Relaxed structures: Pm-3m ThTe(110) on P63/mmc LiO(11-20)

2 cells of ThTe(110) on 1 of LiO(11-20), with [1-10] along [1-100]; the film is strained by −1.4% and −1.8% in the plane and +1.6% along its normal. The learned potential PET-MAD placed the film on the substrate, for up to three pairs of terminations. DFT then relaxed up to 6 Å on each side of the interface, with the rest of the substrate held and the rest of the film rigid, and the same atoms of each slab alone.

The interface (44 Li, 44 O, 10 Te and 10 Th atoms), relaxed in r2SCAN+rVV10:
108
Lattice="5.3701 0 0 0 7.5624 0 0 0 44.8" pbc="T T F"
O 1.577 1.129 7.147
Li 3.24 1.89 7.096
O 1.579 2.653 7.141
O 3.803 4.911 7.143
Li 2.137 5.669 7.096
O 3.799 6.433 7.138
Li 5.37 0.001 7.304
Li 0.002 3.781 7.306
Li 2.681 0.004 8.612
O 4.364 1.132 8.582
O 4.367 2.649 8.583
Li 2.687 3.78 8.614
O 1.013 4.912 8.58
O 1.008 6.43 8.581
Li 0.817 1.892 8.685
Li 4.557 5.673 8.683
Li 5.367 0.002 10.247
O 1.757 1.125 10.202
Li 3.542 1.89 10.184
O 1.758 2.655 10.201
Li 5.37 3.781 10.247
O 3.617 4.906 10.201
Li 1.828 5.672 10.184
O 3.615 6.437 10.201
Li 2.685 0 11.731
O 4.475 1.121 11.731
Li 0.895 1.891 11.731
O 4.475 2.66 11.731
Li 2.685 3.781 11.731
O 0.895 4.902 11.731
Li 4.475 5.672 11.731
O 0.895 6.441 11.731
Li 0 0 13.281
O 1.79 1.121 13.281
Li 3.58 1.891 13.281
O 1.79 2.66 13.281
Li 0 3.781 13.281
O 3.58 4.902 13.281
Li 1.79 5.672 13.281
O 3.58 6.441 13.281
Li 2.685 0 14.831
O 4.475 1.121 14.831
Li 0.895 1.891 14.831
O 4.475 2.66 14.831
Li 2.685 3.781 14.831
O 0.895 4.902 14.831
Li 4.475 5.672 14.831
O 0.895 6.441 14.831
Li 0 0 16.381
O 1.79 1.121 16.381
Li 3.58 1.891 16.381
O 1.79 2.66 16.381
Li 0 3.781 16.381
O 3.58 4.902 16.381
Li 1.79 5.672 16.381
O 3.58 6.441 16.381
Li 2.685 0 17.932
O 4.475 1.121 17.932
Li 0.895 1.891 17.932
O 4.475 2.66 17.932
Li 2.685 3.781 17.932
O 0.895 4.902 17.932
Li 4.475 5.672 17.932
O 0.895 6.441 17.932
Li 1.814 5.603 19.429
O 3.627 6.492 19.403
Li 0.109 7.509 19.384
Li 3.553 1.933 19.519
O 1.719 2.684 19.549
O 3.608 4.97 19.533
O 1.74 1.169 19.653
Li 5.257 3.74 19.657
O 1.018 6.512 20.838
Li 2.8 3.706 20.938
Li 2.717 7.321 20.91
O 0.944 5.007 21.037
Li 4.587 5.831 21.018
O 4.304 2.579 21.059
Li 0.748 2.21 21.24
O 3.991 7.056 22.29
Li 3.88 1.353 22.409
Li 0.49 7.149 22.555
Li 4.709 3.523 22.709
Li 1.551 4.801 22.797
O 1.047 2.863 23.019
O 3.297 4.387 23.566
O 1.346 6.303 23.856
O 3.349 1.285 24.185
Th 3.379 6.577 24.381
Th 2.155 2.881 24.841
Te 0.508 0.447 26.544
Te 4.953 4.235 26.508
Th 0.046 2.356 29.092
Th 0.06 6.154 29.086
Te 2.774 0.479 29.446
Te 2.706 4.258 29.428
Te 0.059 0.478 32.014
Th 2.744 2.369 32.014
Te 0.059 4.259 32.014
Th 2.744 6.15 32.014
Te 2.742 0.482 34.73
Te 2.742 4.263 34.73
Th 0.058 2.376 34.794
Th 0.058 6.157 34.794
Th 2.739 2.375 37.308
Th 2.739 6.156 37.308
Te 0.058 0.486 37.657
Te 0.058 4.268 37.657

The strained slab of Pm-3m ThTe(110) alone (10 Te and 10 Th atoms), relaxed in r2SCAN+rVV10:
20
Lattice="5.3701 0 0 0 7.5624 0 0 0 25.6" pbc="T T F"
Te 0.093 0.485 7.177
Te 0.093 4.266 7.177
Th 2.777 2.376 7.467
Th 2.777 6.157 7.467
Th 0.094 2.373 10.013
Th 0.094 6.155 10.013
Te 2.779 0.483 10.05
Te 2.779 4.265 10.05
Te 0.094 0.481 12.803
Th 2.779 2.372 12.803
Te 0.094 4.262 12.803
Th 2.779 6.153 12.803
Te 2.778 0.485 15.519
Te 2.778 4.266 15.519
Th 0.094 2.379 15.583
Th 0.094 6.16 15.583
Th 2.775 2.378 18.096
Th 2.775 6.159 18.096
Te 0.093 0.489 18.445
Te 0.093 4.27 18.445
